Crystal record: CsMg4Bi3 (P4/mmm)

CsMg4Bi3 was derived from CsMg4As3 (P4/mmm; itself a constructed crystal) by replacing As by Bi.

The geometry is from r2SCAN (our DFT code, 500 eV cutoff) under symmetry constraints. Single-point runs followed with the hybrid HSE06 (VASP). Values from PBEsol (our DFT code) and the machine-learned potential MACE-MPA-0 follow a separate relaxation.

Computing times, on virtual CPUs of a shared AMD EPYC server
Method | k-points | One run
r2SCAN (our DFT code) | 6×6×3 | 32 s on 1 CPU
PBEsol (our DFT code) | 6×6×3 | 21 s on 1 CPU
rSCAN (VASP) | 6×6×3 | not given
SCAN0 (VASP) | 3×3×2 | not given
HSE06 (VASP) | 3×3×2 | not given
MACE-MPA-0 | n/a | under 1 s on 1 CPU
One run is the wall time to compute the 8-atom cell from scratch, at fixed geometry with those k-points, plus any analysis of its bands, orbitals and charges, which differs between methods.

Spin-orbit coupling is left out of the properties listed below, though the crystal holds Bi.

The crystal is tetragonal (P4/mmm). Its primitive cell in POSCAR format:
CsMg4Bi3
1.0
4.8199 0 0
0 4.8199 0
0 0 11.6797
Mg Bi Cs
4 3 1
Direct
0 0.5 0.3399
0 0.5 0.6601
0.5 0 0.3399
0.5 0 0.6601
0 0 0.5
0.5 0.5 0.2021
0.5 0.5 0.7979
0 0 0

At 0 K, r2SCAN finds no imaginary vibration at the zone centre.

Property | r2SCAN | HSE06 | PBEsol | MACE-MPA-0
Band gap (eV) | 1.03 | 1.14 | 0.55 | n/a
Formation energy (eV/atom) | −0.499 | n/a | −0.382 | −0.348
Volume per atom (Å³) | 33.92 | n/a | 32.83 | 34.63
Bulk modulus (GPa) | n/a | n/a | 22 | 21
Harmonic-mean electron mass (m_e) | 0.355 | n/a | 0.335 | n/a
Harmonic-mean hole mass (m_e) | 0.72 | n/a | 0.15 | n/a
Shear modulus (GPa) | n/a | n/a | 14 | 11
Debye temperature from elasticity (K) | n/a | n/a | 167 | 149
Highest TO phonon at Γ (cm⁻¹) | 260 | n/a | 255 | 222

In r2SCAN the gap is indirect; the valence edge is mainly Bi p. SCAN0 typically makes a semiconductor's gap 0.7 eV too wide. The hybrid SCAN0 in the program VASP disagrees on the band gap, giving 1.79 eV.